Relaxed structures from a DFT study of an O vacancy near the interface of Al2O3 on cation-terminated In0.5Ga0.5As(001)

They can include metastable forms and reference structures, such as a clean host or a free molecule. Learned potentials proposed many of the starting structures, and made any amorphous part.

A periodic cell (Al58As48Ga28H2In28O97, charge +2), relaxed in r2SCAN:
261
Lattice="11.849 0 0 0 11.7451 0 0.4268 0.5867 31.418" pbc="T T T"
In 0.384 0.093 0.029
In 6.501 5.546 0.117
O 7.506 10.302 0.101
Ga 9.057 3.154 0.233
Ga 2.621 3.328 0.219
In 11.478 6.544 0.31
In 6.056 0.056 0.464
Ga 8.863 9.172 0.71
Ga 2.857 9.196 0.87
As 4.331 4.697 1.532
As 7.603 1.764 1.676
As 10.266 4.7 1.712
As 1.64 1.653 1.767
As 7.523 7.392 1.765
As 1.551 7.462 1.841
As 10.414 10.733 1.763
As 4.37 10.63 2.031
In 5.872 3.223 3.106
In 11.89 3.166 3.149
Ga 8.992 0.32 3.219
Ga 3.09 6.068 3.214
In 11.845 9.117 3.247
Ga 8.869 6.043 3.289
In 5.978 8.939 3.254
Ga 2.943 0.335 3.39
As 1.675 4.606 4.633
As 7.614 10.501 4.61
As 4.411 1.758 4.725
As 10.286 1.786 4.705
As 7.495 4.582 4.695
As 4.333 7.57 4.726
As 10.284 7.557 4.67
As 1.616 10.517 4.753
In 6.011 0.205 6.12
In 11.93 6.101 6.109
Ga 8.937 9.044 6.129
In 11.863 0.273 6.174
Ga 3.017 3.193 6.169
Ga 8.902 3.179 6.18
In 5.963 6.105 6.174
Ga 2.988 9.055 6.193
As 1.652 1.721 7.623
As 7.572 1.681 7.632
As 4.372 4.64 7.641
As 10.311 4.647 7.594
As 1.64 7.565 7.628
As 7.573 7.593 7.611
As 4.391 10.517 7.611
As 10.285 10.505 7.612
Ga 3.024 0.243 9.068
Ga 8.941 0.217 9.091
In 5.982 3.168 9.092
In 11.892 3.177 9.092
Ga 3.015 6.106 9.084
Ga 8.962 6.122 9.053
In 5.968 9.045 9.095
In 11.877 9.034 9.08
As 7.61 4.656 10.526
As 1.644 10.509 10.516
As 4.386 1.7 10.552
As 10.317 1.678 10.561
As 1.639 4.666 10.55
As 4.396 7.535 10.558
As 10.312 7.548 10.568
As 7.583 10.497 10.561
Ga 2.99 9.012 11.944
In 6.031 0.271 12.014
Ga 3.014 3.193 11.97
Ga 8.968 3.191 11.989
In 6.045 6.11 12.038
Ga 8.929 9.002 12.012
In 11.916 11.947 12.034
In 11.921 6.111 12.069
As 4.392 10.46 13.342
As 1.652 1.751 13.443
As 7.616 1.775 13.483
As 4.424 4.614 13.451
As 10.339 4.604 13.528
As 1.653 7.62 13.53
As 10.286 10.451 13.474
As 7.625 7.553 13.574
Ga 3.06 11.954 14.72
Ga 3.1 6.125 14.865
In 5.965 9.104 14.905
Ga 8.982 12.003 14.876
In 11.898 3.121 15.03
In 5.96 3.156 14.995
Ga 8.986 6.018 15.033
In 11.781 8.966 15.029
As 1.594 10.655 16.189
As 4.499 1.403 16.316
As 1.859 4.574 16.319
As 7.465 10.726 16.314
As 4.456 7.56 16.407
As 10.361 1.535 16.494
As 7.624 4.512 16.526
As 10.353 7.4 16.651
Ga 2.833 9.036 17.471
Ga 8.751 9.089 17.531
Ga 3.12 2.862 17.612
In 6.414 6.448 17.762
In 0.48 0.472 17.978
Ga 8.871 2.798 17.975
In 0.542 6.043 17.965
O 1.498 7.885 18.164
In 6.074 0.369 18.266
O 7.366 8.152 18.422
O 1.621 2.166 18.57
O 7.831 1.49 18.928
O 4.403 3.316 18.925
H 9.663 3.655 19.005
O 2.705 9.995 19.118
O 8.717 10.153 19.177
O 3.466 6.013 19.498
O 4.321 0.696 19.657
O 0.715 4.741 19.695
Al 4.677 4.833 19.742
Al 1.217 8.708 19.671
O 5.667 10.214 19.699
O 6.152 5.844 19.802
Al 7.182 9.299 19.77
O 11.445 9.386 19.865
O 11.655 11.806 19.902
Al 1.176 3.06 20.02
Al 10.171 10.691 20.109
Al 3.972 10.77 20.114
Al 4.404 2.275 20.555
O 12.052 7.227 20.635
Al 8.033 1.5 20.735
O 6.296 2.209 20.929
O 11.537 2.568 20.869
O 2.461 8.348 20.932
O 2.642 3.03 21.021
Al 3.23 6.814 20.971
O 9.61 0.565 21.105
Al 0.552 5.645 21.18
O 7.262 8.248 21.244
O 4.833 4.074 21.361
Al 6.283 6.732 21.358
Al 11.065 8.503 21.447
Al 11.47 0.846 21.518
O 8.58 3.158 21.451
O 9.638 9.702 21.536
Al 10.294 3.388 21.882
Al 6.772 3.722 21.902
O 3.183 10.734 21.87
O 2.21 5.713 21.983
O 4.642 6.991 22.018
O 7.396 11.974 21.965
O 11.008 5.021 22.108
O 4.314 1.39 22.249
O 1.27 1.061 22.404
Al 3.183 4.13 22.385
O 7.024 5.474 22.373
Al 2.289 9.269 22.385
O 9.98 7.502 22.522
Al 8.534 8.63 22.547
Al 6.023 1.163 22.611
O 0.504 9.236 22.572
Al 2.908 0.517 22.825
Al 9.042 11.507 22.807
O 10.934 11.538 23.011
O 10.89 2.573 23.332
O 6.639 2.738 23.376
Al 10.371 6.058 23.432
O 1.698 3.783 23.54
Al 0.779 2.284 23.623
O 4.231 4.824 23.682
O 2.96 8.282 23.679
O 8.565 10.015 23.744
Al 3.904 6.669 23.786
O 7.728 7.7 23.909
Al 11.831 10.328 23.879
Al 7.431 5.993 24.038
O 8.91 1.109 24.063
O 9.088 5.174 24.252
O 6.164 0.517 24.402
O 11.841 6.39 24.389
O 2.913 1.008 24.536
Al 7.394 1.776 24.627
Al 1.356 5.209 24.595
O 1.661 10.54 24.573
O 5.346 6.84 24.784
Al 10.359 1.679 25.026
O 12.146 1.409 25.073
Al 5.139 4.768 25.219
O 2.738 6.082 25.19
Al 2.382 9.005 25.192
Al 8.226 8.967 25.159
O 10.999 9.537 25.208
O 6.909 4.834 25.257
O 6.396 9.538 25.466
Al 8.579 4.12 25.728
O 9.606 7.507 25.666
Al 11.446 7.744 25.675
Al 6.112 11.227 25.844
Al 3.922 1.518 25.916
O 4.761 3.107 25.909
O 10.32 3.357 25.884
Al 1.505 12.146 25.85
Al 5.43 8.158 25.977
O 7.901 2.501 26.115
O 1.189 4.379 26.152
O 1.229 8.242 26.266
O 3.74 8.763 26.275
O 9.846 0.518 26.441
O 4.621 11.754 26.583
Al 10.377 10.493 26.7
O 8.677 9.671 26.751
Al 11.456 4.25 26.854
Al 2.706 5.153 26.95
O 4.602 5.421 26.918
O 0.416 11.237 26.91
O 2.458 1.44 26.958
O 11.23 6.152 27.028
Al 9.471 6.534 27.106
O 6.65 7.499 27.168
O 6.943 12.038 27.206
O 8.761 4.96 27.305
Al 8.46 1.189 27.438
Al 4.88 3.705 27.707
Al 2.654 8.12 27.679
O 2.015 6.441 27.998
O 3.105 3.816 28.09
Al 7.831 8.724 28.118
Al 5.674 6.333 28.195
O 10.968 9.503 28.184
Al 5.358 12.177 28.347
O 4.852 2.112 28.352
O 4.267 7.641 28.448
O 6.324 4.572 28.473
Al 0.408 6.077 28.548
O 9.065 7.393 28.497
Al 0.446 10.6 28.516
Al 2.983 1.951 28.612
O 8.96 2.582 28.606
O 11.849 4.313 28.598
O 1.995 9.582 28.659
Al 8.065 4.141 28.779
O 6.386 9.699 28.775
O 8.948 11.955 28.969
O 3.655 11.93 29.092
Al 10.166 1.334 29.515
Al 10.194 8.473 29.471
Al 5.295 8.554 29.561
O 8.667 9.413 29.575
O 11.598 11.915 29.596
O 11.557 7.142 29.659
Al 7.707 10.879 29.73
O 1.645 2.09 29.793
O 6.227 7.051 29.816
Al 3.048 10.494 29.766
O 6.355 12.085 29.838
Al 0.587 3.454 30.046
O 8.321 4.683 30.472
O 10.822 2.657 30.62
H 4.04 3.304 30.597
O 4.2 9.419 30.602
O 1.43 4.656 30.99
O 10.572 8.755 31.212
O 2.081 10.777 31.2

A periodic cell (Al58As48Ga28H2In28O97, charge +2), relaxed in r2SCAN:
261
Lattice="11.849 0 0 0 11.7451 0 0.4268 0.5867 31.418" pbc="T T T"
In 0.478 0.182 0.045
Ga 9.028 3.226 0.148
In 6.437 5.728 0.192
Ga 2.557 3.503 0.276
In 11.53 6.582 0.302
In 6.267 11.725 0.391
Ga 8.959 9.304 0.753
Ga 2.959 9.277 0.947
As 7.616 1.831 1.629
As 4.326 4.791 1.59
As 10.235 4.776 1.689
As 1.666 1.766 1.796
As 1.593 7.538 1.848
As 7.584 7.532 1.787
As 10.462 10.887 1.79
As 4.492 10.743 2.025
In 5.893 3.273 3.103
Ga 9.02 0.453 3.241
In 11.877 3.274 3.154
In 11.879 9.203 3.239
Ga 8.892 6.125 3.301
Ga 3.093 6.161 3.27
In 6.025 9.038 3.315
Ga 3.011 0.432 3.383
As 7.663 10.608 4.639
As 10.313 1.887 4.738
As 1.682 4.68 4.659
As 7.512 4.652 4.689
As 10.315 7.644 4.671
As 1.667 10.602 4.732
As 4.444 1.841 4.753
As 4.365 7.655 4.754
In 0.094 6.184 6.137
In 6.039 0.283 6.157
In 11.9 0.342 6.174
Ga 3.03 3.267 6.194
Ga 8.914 3.268 6.208
In 5.985 6.166 6.193
Ga 3.013 9.14 6.212
Ga 8.973 9.124 6.15
As 1.671 1.787 7.641
As 10.324 4.728 7.62
As 1.662 7.647 7.644
As 7.596 7.664 7.618
As 4.412 10.59 7.637
As 10.322 10.582 7.626
As 7.593 1.763 7.66
As 4.39 4.71 7.66
Ga 3.037 0.307 9.1
Ga 8.964 0.286 9.112
In 5.991 3.236 9.128
In 11.903 3.241 9.113
Ga 3.029 6.174 9.106
Ga 8.969 6.193 9.084
In 5.986 9.102 9.117
In 11.898 9.105 9.111
As 10.334 1.74 10.584
As 4.394 1.761 10.579
As 1.651 4.729 10.566
As 7.616 4.723 10.558
As 4.411 7.595 10.58
As 10.33 7.61 10.588
As 1.655 10.578 10.553
As 7.603 10.556 10.574
In 6.037 0.317 12.033
Ga 3.013 3.249 12.001
Ga 8.978 3.246 12.016
Ga 2.995 9.059 11.973
Ga 8.947 9.058 12.035
In 11.923 0.269 12.08
In 6.037 6.159 12.084
In 11.924 6.158 12.098
As 4.389 10.515 13.362
As 1.644 1.831 13.491
As 7.626 1.818 13.496
As 4.408 4.66 13.491
As 10.303 10.495 13.506
As 10.353 4.644 13.559
As 7.65 7.596 13.587
As 1.66 7.658 13.555
Ga 3.055 12.016 14.743
Ga 8.983 0.298 14.9
Ga 3.051 6.131 14.927
In 5.983 9.147 14.896
In 5.963 3.191 15.008
In 11.914 3.209 15.12
Ga 9.012 6.063 15.071
In 11.791 8.991 15.067
As 1.595 10.701 16.209
As 4.494 1.454 16.331
As 7.463 10.759 16.322
As 4.49 7.573 16.375
As 10.349 1.578 16.53
As 7.637 4.525 16.535
As 1.788 4.689 16.479
As 10.384 7.423 16.69
Ga 2.898 9.066 17.404
Ga 8.756 9.09 17.492
Ga 3.088 2.895 17.626
In 6.398 6.429 17.767
In 0.425 0.475 18.022
Ga 8.843 2.808 18.028
O 1.559 7.973 18.148
In 6.057 0.377 18.27
In 0.522 6.162 18.275
O 7.373 8.136 18.378
O 1.643 2.103 18.591
O 7.797 1.49 18.971
O 4.357 3.287 18.969
H 9.611 3.687 19.056
O 2.796 10.029 19.1
O 8.742 10.124 19.152
O 3.415 5.994 19.505
Al 1.367 8.937 19.586
O 4.357 0.677 19.694
Al 7.209 9.261 19.738
O 5.719 10.207 19.684
O 0.784 4.642 19.781
Al 4.625 4.81 19.769
O 6.1 5.819 19.787
O 11.507 9.303 19.796
Al 1.192 2.972 20.048
O 11.643 11.738 19.974
Al 10.205 10.59 20.108
Al 4.047 10.752 20.157
O 11.917 6.973 20.477
Al 4.363 2.233 20.613
Al 7.981 1.444 20.776
O 11.498 2.505 20.787
O 2.354 8.318 20.939
O 6.254 2.169 21.007
Al 3.173 6.806 20.973
O 9.548 0.458 21.145
O 2.625 2.962 21.096
O 7.249 8.186 21.197
Al 0.554 5.526 21.277
Al 6.232 6.698 21.347
Al 11.058 8.3 21.308
O 4.804 4.038 21.388
O 8.559 3.089 21.459
O 9.674 9.53 21.452
Al 11.397 0.84 21.582
Al 10.278 3.356 21.85
O 3.268 10.617 21.839
Al 6.764 3.674 21.931
O 2.236 5.675 22.037
O 4.602 6.95 22.004
O 7.32 11.951 22.054
O 11.064 4.895 22.247
O 4.261 1.309 22.337
O 6.981 5.423 22.332
O 1.315 0.94 22.408
Al 3.202 4.089 22.432
O 9.946 7.324 22.434
Al 8.574 8.493 22.448
Al 2.226 9.232 22.45
O 0.403 9.041 22.459
Al 5.971 1.174 22.698
Al 8.967 11.482 22.811
Al 2.908 12.037 22.929
O 10.933 2.253 23.105
O 10.87 11.46 23.1
Al 0.822 2.228 23.503
O 6.654 2.73 23.45
O 1.731 3.694 23.607
Al 10.356 6.036 23.598
O 8.51 9.933 23.626
O 4.255 4.76 23.74
O 2.924 8.154 23.697
Al 11.827 10.172 23.739
Al 3.786 6.561 23.773
O 7.64 7.607 23.835
O 9.045 4.876 24.018
Al 7.537 5.856 23.955
O 1.789 10.38 24.006
O 8.854 1.047 24.078
O 12.001 6.299 24.315
O 6.041 0.618 24.596
O 3.114 0.815 24.683
Al 7.398 1.764 24.725
Al 10.477 1.472 24.802
Al 1.255 4.993 24.751
O 5.185 6.833 24.813
Al 7.889 8.978 24.936
O 0.446 1.475 25.037
Al 2.43 9.114 25.127
O 11.102 9.342 25.114
O 9.808 6.984 25.184
Al 5.17 4.897 25.299
O 6.983 4.915 25.34
O 2.663 5.86 25.282
O 6.267 9.604 25.366
O 10.363 3.199 25.536
Al 8.704 4.005 25.636
Al 11.636 7.612 25.572
Al 1.741 0.732 25.91
Al 4.206 1.568 25.932
Al 5.296 8.209 25.89
Al 6.26 11.255 26.01
O 4.938 3.192 26.057
O 8.017 2.421 26.225
O 1.357 8.272 26.189
O 10.14 11.896 26.168
O 3.742 8.953 26.282
O 0.91 4.348 26.368
O 8.729 9.082 26.504
Al 10.229 10.144 26.467
O 1.171 11.097 26.684
Al 9.544 6.546 26.844
O 4.973 12.006 26.929
O 2.709 1.718 26.975
Al 2.595 5.204 27.014
O 4.525 5.518 26.977
O 7.627 11.635 26.967
Al 11.222 3.628 27.083
O 11.224 6.83 27.14
O 6.426 7.591 27.105
Al 8.943 1.058 27.234
O 9.167 4.803 27.212
Al 2.617 8.207 27.652
Al 4.912 3.86 27.805
O 10.494 2.201 27.863
O 1.969 6.537 28.033
Al 7.738 8.543 28.019
O 11.082 9.653 27.988
O 3.1 3.979 28.191
Al 5.484 6.502 28.196
Al 0.648 10.67 28.244
O 8.583 6.928 28.28
O 6.364 4.88 28.436
Al 12.161 6.234 28.473
O 4.186 7.786 28.51
Al 5.141 0.664 28.668
Al 2.937 2.221 28.697
O 4.84 2.363 28.695
O 11.686 4.537 28.678
Al 8.086 5.231 28.705
O 2.015 9.585 28.745
O 6.489 9.694 28.738
O 9.068 12.252 29
O 8.843 9.369 29.178
O 3.483 12.099 29.243
Al 10.596 1.319 29.366
Al 7.84 10.914 29.443
Al 10.476 8.785 29.471
O 11.886 11.827 29.5
Al 5.291 8.698 29.56
O 11.503 7.291 29.673
O 6.447 12.088 29.742
O 1.526 2.302 29.785
O 6.184 7.178 29.831
Al 2.976 10.569 29.858
Al 0.482 3.674 30.094
O 8.38 4.908 30.426
O 10.8 2.712 30.605
H 3.927 3.519 30.609
O 4.264 9.604 30.62
O 1.345 4.836 31.088
O 10.702 9.022 31.199
O 8.065 10.814 31.251
O 2.117 10.828 31.352

A periodic cell (Al58As48Ga28H2In28O97), relaxed in r2SCAN:
261
Lattice="11.849 0 0 0 11.7451 0 0.4268 0.5867 31.418" pbc="T T T"
In 0.45 0.119 0.045
In 6.545 5.624 0.014
Ga 9.116 3.141 0.111
O 7.893 10.587 0.129
Ga 2.687 3.32 0.26
In 11.458 6.587 0.259
In 6.151 0.058 0.454
Ga 2.911 9.178 0.85
Ga 9.001 9.266 0.834
As 4.407 4.745 1.521
As 7.667 1.81 1.658
As 10.279 4.714 1.67
As 7.558 7.465 1.739
As 1.691 1.663 1.819
As 1.564 7.467 1.824
As 10.565 10.775 1.879
As 4.436 10.63 2
In 0.072 3.217 3.127
In 5.947 3.268 3.082
Ga 9.041 0.365 3.223
Ga 3.124 6.089 3.19
Ga 8.905 6.078 3.247
In 6.021 8.966 3.274
In 0.103 9.115 3.314
Ga 3.023 0.351 3.391
As 1.712 4.64 4.635
As 7.656 10.542 4.622
As 4.479 1.8 4.717
As 10.33 1.838 4.716
As 7.543 4.633 4.696
As 4.36 7.597 4.73
As 10.318 7.576 4.677
As 1.706 10.549 4.792
In 6.057 0.248 6.133
In 0.118 6.13 6.121
Ga 8.979 9.079 6.133
In 11.911 0.312 6.167
Ga 3.062 3.223 6.16
Ga 8.944 3.23 6.186
In 5.998 6.141 6.174
Ga 3.051 9.085 6.229
As 7.612 1.731 7.645
As 1.692 1.761 7.63
As 4.405 4.678 7.646
As 10.345 4.689 7.619
As 1.674 7.604 7.646
As 7.605 7.634 7.62
As 10.327 10.55 7.615
As 4.442 10.562 7.64
Ga 3.057 0.284 9.088
Ga 8.981 0.265 9.102
In 6.013 3.212 9.109
In 11.93 3.214 9.108
Ga 3.047 6.143 9.099
Ga 8.987 6.167 9.073
In 6.013 9.084 9.122
In 11.913 9.083 9.097
As 1.666 10.565 10.543
As 4.411 1.748 10.571
As 10.348 1.726 10.579
As 1.666 4.712 10.568
As 7.627 4.708 10.55
As 4.421 7.581 10.574
As 10.342 7.596 10.58
As 7.62 10.548 10.579
In 6.053 0.314 12.035
Ga 3.034 3.24 11.998
Ga 8.994 3.242 12.01
Ga 3.008 9.054 11.968
Ga 8.966 9.052 12.033
In 11.941 0.263 12.077
In 6.051 6.153 12.077
In 11.941 6.155 12.094
As 4.397 10.516 13.359
As 1.659 1.833 13.485
As 7.634 1.828 13.493
As 4.416 4.666 13.489
As 10.318 10.496 13.502
As 10.361 4.651 13.553
As 7.655 7.6 13.58
As 1.67 7.662 13.553
Ga 3.077 0.286 14.747
Ga 8.996 0.307 14.89
Ga 3.058 6.137 14.934
In 5.99 9.152 14.9
In 5.972 3.208 15.014
In 11.936 3.229 15.113
Ga 9.021 6.08 15.069
In 11.811 9.007 15.074
As 1.614 10.719 16.21
As 4.502 1.481 16.334
As 7.466 10.781 16.306
As 4.503 7.576 16.384
As 10.374 1.591 16.501
As 7.649 4.556 16.531
As 1.776 4.728 16.49
As 10.384 7.45 16.687
Ga 2.907 9.071 17.408
Ga 8.767 9.132 17.499
Ga 3.079 2.926 17.626
In 6.425 6.461 17.797
In 0.434 0.498 18.026
Ga 8.885 2.834 18.006
O 1.533 8.021 18.151
In 6.094 0.409 18.283
In 0.505 6.205 18.312
O 7.389 8.182 18.391
O 1.63 2.141 18.582
O 7.864 1.51 18.928
O 4.35 3.346 18.939
H 9.653 3.722 19.02
O 2.829 10.039 19.088
O 8.766 10.184 19.123
O 3.388 6.037 19.509
O 4.349 0.717 19.598
Al 1.373 9.002 19.59
O 5.746 10.268 19.673
O 0.749 4.641 19.767
Al 4.599 4.853 19.784
O 6.09 5.846 19.791
Al 7.24 9.316 19.761
O 11.522 9.355 19.836
O 11.683 11.782 19.96
Al 1.173 2.972 20.07
Al 10.214 10.661 20.129
Al 4.061 10.803 20.144
O 11.817 6.977 20.474
Al 4.398 2.262 20.575
Al 8.039 1.489 20.749
O 11.489 2.52 20.818
O 6.3 2.217 20.9
O 2.292 8.333 20.948
Al 3.126 6.826 20.997
O 9.603 0.507 21.12
O 2.624 2.942 21.086
O 7.225 8.226 21.196
Al 0.488 5.529 21.254
Al 11.036 8.36 21.34
O 4.78 4.038 21.371
Al 6.23 6.728 21.361
O 9.619 9.561 21.415
O 8.593 3.112 21.503
Al 11.452 0.867 21.641
O 3.225 10.629 21.798
Al 10.323 3.302 21.943
Al 6.736 3.703 21.91
O 7.371 11.936 21.918
O 2.155 5.673 21.994
O 4.582 6.939 21.985
O 4.33 1.212 22.171
O 10.989 4.923 22.237
O 1.278 0.933 22.391
Al 3.096 4.088 22.436
O 6.959 5.452 22.36
O 9.928 7.407 22.471
Al 8.525 8.567 22.497
O 0.369 9.07 22.525
Al 2.189 9.259 22.469
Al 6.011 1.1 22.608
Al 9.005 11.503 22.807
Al 2.902 12.113 22.82
O 10.888 11.457 23.04
O 11.04 2.322 23.244
O 6.545 2.708 23.361
Al 10.31 6.046 23.495
O 1.633 3.754 23.608
O 2.915 8.107 23.633
O 4.19 4.753 23.696
O 8.577 9.976 23.672
Al 1.081 2.063 23.804
Al 3.84 6.564 23.806
O 7.636 7.696 23.832
Al 11.842 10.243 23.822
O 8.853 1.178 23.955
Al 7.295 5.998 24.05
O 1.831 10.344 24.066
O 8.984 5.184 24.245
O 6.189 0.468 24.374
O 2.823 1.296 24.359
O 11.79 6.373 24.437
Al 7.346 1.788 24.61
Al 1.212 5.113 24.734
O 5.322 6.814 24.726
Al 10.344 1.674 24.884
Al 8.204 8.947 25.097
Al 2.439 8.992 25.096
O 12.118 1.447 25.242
Al 5.07 4.631 25.237
O 6.83 4.777 25.244
O 11.057 9.566 25.241
O 2.665 5.946 25.253
O 6.381 9.549 25.394
O 9.504 7.572 25.546
Al 8.576 4.137 25.709
Al 11.438 7.779 25.704
O 10.267 3.334 25.789
Al 6.087 11.228 25.846
Al 3.693 1.456 25.896
Al 5.427 8.158 25.891
O 4.647 3.013 25.967
O 7.845 2.522 26.085
O 1.279 8.322 26.21
O 3.762 8.758 26.216
O 9.778 0.506 26.271
O 1.068 4.306 26.312
O 4.583 11.799 26.544
O 8.622 9.704 26.696
Al 10.316 10.511 26.7
Al 0.692 1.134 26.914
O 4.572 5.351 26.9
Al 2.653 5.101 27.019
Al 9.409 6.648 27.044
O 11.169 6.581 27.047
O 2.396 1.488 27.144
Al 11.498 3.522 27.099
O 6.599 7.471 27.08
O 12.093 11.225 27.068
O 8.75 5.041 27.248
O 6.963 12.047 27.197
Al 8.48 1.259 27.349
Al 2.62 8.092 27.594
Al 4.895 3.656 27.734
O 1.942 6.445 27.982
Al 7.658 8.833 28.034
Al 5.633 6.323 28.122
O 3.145 3.812 28.215
O 10.858 9.45 28.211
Al 12.128 6.164 28.427
O 4.189 7.553 28.403
Al 5.437 12.099 28.357
O 4.946 2.087 28.47
O 8.915 2.662 28.521
O 6.316 4.597 28.468
O 8.888 7.458 28.457
O 6.083 9.704 28.451
Al 12.232 10.441 28.609
Al 8.068 4.214 28.711
O 11.792 4.435 28.667
O 1.976 9.537 28.675
Al 3.109 1.959 28.762
O 9.247 12.047 28.804
Al 10.542 1.484 29.156
O 3.738 11.906 29.157
Al 10.025 8.458 29.449
Al 5.208 8.557 29.43
O 8.47 9.493 29.52
O 6.202 7.102 29.744
O 11.438 7.128 29.672
O 11.764 11.834 29.671
Al 3.037 10.475 29.756
Al 8.1 11.15 29.786
O 6.547 12.028 29.827
O 1.728 2.137 29.901
Al 0.666 3.545 30.045
O 8.355 4.735 30.429
O 10.914 2.689 30.56
O 4.185 9.376 30.58
H 4.134 3.248 30.693
O 1.513 4.665 31.083
O 10.497 8.806 31.167
O 2.132 10.78 31.234
